Relaxed crystal structures

Cu2SCl (I-42d), relaxed in r2SCAN:
{"group": "I-42d", "cell": {"a": 5.303, "c": 10.586}, "sites": [["S", "4a", 0, 0, 0], ["Cl", "4b", 0, 0, 0.5], ["Cu", "8d", 0.2149, 0.25, 0.125]]}

Cu5S2Cl3 (C2), relaxed in r2SCAN:
{"group": "I2", "cell": {"a": 8.452, "b": 5.235, "c": 8.503, "beta": 88.55}, "sites": [["Cl", "2a", 0, 0, 0], ["S", "4c", 0.3968, 0.0114, 0.2009], ["Cl", "4c", 0.8013, 0.0071, 0.3971], ["Cu", "2b", 0.5, 0.2158, 0], ["Cu", "4c", 0.9163, 0.2823, 0.2007], ["Cu", "4c", 0.2892, 0.2587, 0.383]]}

Cu5S2Cl3 (C2), relaxed in PBEsol:
{"group": "I2", "cell": {"a": 8.35, "b": 5.194, "c": 8.383, "beta": 88.79}, "sites": [["Cl", "2a", 0, 0, 0], ["S", "4c", 0.3975, 0.0105, 0.2011], ["Cl", "4c", 0.8013, 0.0067, 0.3979], ["Cu", "2b", 0.5, 0.2206, 0], ["Cu", "4c", 0.914, 0.2784, 0.2007], ["Cu", "4c", 0.2906, 0.259, 0.3848]]}

Cu2SCl (R3m), relaxed in r2SCAN:
{"group": "R3m", "cell": {"a": 3.689, "c": 18.853}, "sites": [["S", "3a", 0, 0, 0], ["Cu", "3a", 0, 0, 0.1152], ["Cl", "3a", 0, 0, 0.503], ["Cu", "3a", 0, 0, 0.6361]]}

Cu5S2Cl3 (Cm), relaxed in r2SCAN:
{"group": "Cm", "cell": {"a": 12.435, "b": 3.707, "c": 9.394, "beta": 119.59}, "sites": [["S", "2a", 0, 0, 0], ["S", "2a", 0.7976, 0, 0.199], ["Cl", "2a", 0.597, 0, 0.4025], ["Cl", "2a", 0.3919, 0, 0.6042], ["Cl", "2a", 0.195, 0, 0.7956], ["Cu", "2a", 0.9824, 0, 0.221], ["Cu", "2a", 0.8003, 0, 0.4314], ["Cu", "2a", 0.5909, 0, 0.6435], ["Cu", "2a", 0.4049, 0, 0.8756], ["Cu", "2a", 0.198, 0, 0.0868]]}

Cu7S3Cl4 (R3), relaxed in r2SCAN:
{"group": "R3", "cell": {"a": 9.937, "c": 9.201}, "sites": [["Cl", "3a", 0, 0, 0], ["Cl", "9b", 0.4335, 0.148, 0.0033], ["S", "9b", 0.5684, 0.8553, 0.0029], ["Cu", "3a", 0, 0, 0.2789], ["Cu", "9b", 0.414, 0.1409, 0.261], ["Cu", "9b", 0.5912, 0.8755, 0.239]]}

Cu7S3Cl4 (Cm), relaxed in r2SCAN:
{"group": "Cm", "cell": {"a": 12.711, "b": 3.685, "c": 11.257, "beta": 96.72}, "sites": [["S", "2a", 0, 0, 0.002], ["Cl", "2a", 0.2802, 0, 0.1427], ["S", "2a", 0.5708, 0, 0.2864], ["Cl", "2a", 0.8508, 0, 0.4274], ["S", "2a", 0.1386, 0, 0.5654], ["Cl", "2a", 0.4228, 0, 0.7132], ["Cl", "2a", 0.7119, 0, 0.8571], ["Cu", "2a", 0.0851, 0, 0.1832], ["Cu", "2a", 0.4045, 0, 0.3139], ["Cu", "2a", 0.6627, 0, 0.4657], ["Cu", "2a", 0.9744, 0, 0.6], ["Cu", "2a", 0.2393, 0, 0.7353], ["Cu", "2a", 0.5281, 0, 0.9038], ["Cu", "2a", 0.8352, 0, 0.0355]]}

Cu2SCl (Pmn21), relaxed in r2SCAN:
{"group": "Pmn2_1", "cell": {"a": 3.737, "b": 7.661, "c": 5.229}, "sites": [["S", "2a", 0, 0.1198, 0], ["Cl", "2a", 0, 0.6225, -0.0014], ["Cu", "2a", 0, 0.9073, 0.7175], ["Cu", "2a", 0, 0.3588, 0.7757]]}

Cu2SCl (P-4m2), relaxed in r2SCAN:
{"group": "P-4m2", "cell": {"a": 3.6, "c": 5.716}, "sites": [["Cu", "2g", 0, 0.5, 0.2192], ["S", "1a", 0, 0, 0], ["Cl", "1c", 0.5, 0.5, 0.5]]}

Cu2SCl (P-3m1), relaxed in r2SCAN:
{"group": "P-3m1", "cell": {"a": 3.718, "c": 12.462}, "sites": [["S", "2d", "1/3", "2/3", 0.125], ["Cu", "2d", "1/3", "2/3", 0.9298], ["Cu", "2d", "1/3", "2/3", 0.3033], ["Cl", "2d", "1/3", "2/3", 0.6286]]}

Cu7S3Cl4 (I-4m2), relaxed in r2SCAN:
{"group": "I-4m2", "cell": {"a": 3.632, "c": 39.614}, "sites": [["S", "2a", 0, 0, 0], ["S", "4e", 0, 0, 0.1424], ["Cl", "4e", 0, 0, 0.5712], ["Cl", "4e", 0, 0, 0.7143], ["Cu", "4f", 0, 0.5, 0.0311], ["Cu", "4f", 0, 0.5, 0.8888], ["Cu", "4f", 0, 0.5, 0.1732], ["Cu", "2d", 0, 0.5, 0.75]]}

Cu7S3Cl4 (P3m1), relaxed in r2SCAN:
{"group": "P3m1", "cell": {"a": 3.715, "c": 21.933}, "sites": [["Cl", "1a", 0, 0, 0], ["Cu", "1b", "1/3", "2/3", 0.0294], ["Cl", "1b", "1/3", "2/3", 0.1398], ["Cu", "1c", "2/3", "1/3", 0.1849], ["S", "1c", "2/3", "1/3", 0.2848], ["Cu", "1b", "1/3", "2/3", 0.3151], ["Cu", "1c", "2/3", "1/3", 0.3972], ["S", "1b", "1/3", "2/3", 0.4281], ["Cu", "1b", "1/3", "2/3", 0.5282], ["Cl", "1c", "2/3", "1/3", 0.5722], ["Cu", "1c", "2/3", "1/3", 0.6886], ["S", "1a", 0, 0, 0.7132], ["Cu", "1a", 0, 0, 0.8132], ["Cl", "1b", "1/3", "2/3", 0.8552]]}

Cu5S2Cl3 (P3m1), relaxed in r2SCAN:
{"group": "P3m1", "cell": {"a": 3.731, "c": 15.537}, "sites": [["Cl", "1a", 0, 0, 0], ["Cu", "1b", "1/3", "2/3", 0.0406], ["Cl", "1b", "1/3", "2/3", 0.1965], ["Cu", "1c", "2/3", "1/3", 0.2586], ["S", "1c", "2/3", "1/3", 0.3999], ["Cu", "1b", "1/3", "2/3", 0.4422], ["Cu", "1c", "2/3", "1/3", 0.5582], ["S", "1b", "1/3", "2/3", 0.6003], ["Cu", "1b", "1/3", "2/3", 0.7434], ["Cl", "1c", "2/3", "1/3", 0.7984]]}

Cu5S2Cl3 (Cm), relaxed in r2SCAN:
{"group": "Cm", "cell": {"a": 12.713, "b": 3.713, "c": 9.188, "beta": 119.86}, "sites": [["S", "2a", 0, 0, 0.003], ["Cl", "2a", 0.8054, 0, 0.2008], ["S", "2a", 0.601, 0, 0.3959], ["Cl", "2a", 0.4061, 0, 0.6008], ["Cl", "2a", 0.2028, 0, 0.8025], ["Cu", "2a", 0.0235, 0, 0.2567], ["Cu", "2a", 0.7857, 0, 0.4418], ["Cu", "2a", 0.6052, 0, 0.6353], ["Cu", "2a", 0.419, 0, 0.8649], ["Cu", "2a", 0.1848, 0, 0.0485]]}
